Relaxed crystal structures

Sn6SiO8 (F-43m), relaxed in r2SCAN+rVV10:
{"group": "F-43m", "cell": {"a": 10.283}, "sites": [["Si", "4a", 0, 0, 0], ["Sn", "24g", 0.0075, 0.25, 0.25], ["O", "16e", 0.0925, 0.0925, 0.0925], ["O", "16e", 0.3545, 0.3545, 0.3545]]}

Cs2Sn2O3 (Pm-3m), no spin, relaxed in r2SCAN+rVV10:
{"group": "Pm-3m", "cell": {"a": 8.95}, "sites": [["Sn", "8g", 0.228, 0.228, 0.228], ["O", "12i", 0, 0.2487, 0.2487], ["Cs", "1a", 0, 0, 0], ["Cs", "3d", 0.5, 0, 0], ["Cs", "3c", 0, 0.5, 0.5], ["Cs", "1b", 0.5, 0.5, 0.5]]}

Cs2Sn2O3 (Pm-3m), relaxed in r2SCAN+rVV10:
{"group": "Pm-3m", "cell": {"a": 8.949}, "sites": [["Sn", "8g", 0.228, 0.228, 0.228], ["O", "12i", 0, 0.2487, 0.2487], ["Cs", "1a", 0, 0, 0], ["Cs", "3d", 0.5, 0, 0], ["Cs", "3c", 0, 0.5, 0.5], ["Cs", "1b", 0.5, 0.5, 0.5]]}

Rb2Sn2O3 (Pm-3m), relaxed in r2SCAN+rVV10:
{"group": "Pm-3m", "cell": {"a": 8.599}, "sites": [["Sn", "8g", 0.2366, 0.2366, 0.2366], ["O", "12i", 0, 0.2556, 0.2556], ["Rb", "1a", 0, 0, 0], ["Rb", "3d", 0.5, 0, 0], ["Rb", "3c", 0, 0.5, 0.5], ["Rb", "1b", 0.5, 0.5, 0.5]]}

Cs2Sn2O3 (I4/mmm), no spin, relaxed in r2SCAN+rVV10:
{"group": "I4/mmm", "cell": {"a": 8.995, "c": 17.637}, "sites": [["Sn", "16m", 0.2272, 0.2272, 0.1158], ["O", "8h", 0.2459, 0.2459, 0], ["O", "16n", 0, 0.2458, 0.128], ["Cs", "2a", 0, 0, 0], ["Cs", "2b", 0, 0, 0.5], ["Cs", "4c", 0, 0.5, 0], ["Cs", "4e", 0, 0, 0.254], ["Cs", "4d", 0, 0.5, 0.25]]}

Cs2Sn2O3 (I4/mmm), relaxed in r2SCAN+rVV10:
{"group": "I4/mmm", "cell": {"a": 8.993, "c": 17.644}, "sites": [["Sn", "16m", 0.2272, 0.2272, 0.1158], ["O", "8h", 0.2457, 0.2457, 0], ["O", "16n", 0, 0.2458, 0.1281], ["Cs", "2a", 0, 0, 0], ["Cs", "2b", 0, 0, 0.5], ["Cs", "4c", 0, 0.5, 0], ["Cs", "4e", 0, 0, 0.2539], ["Cs", "4d", 0, 0.5, 0.25]]}
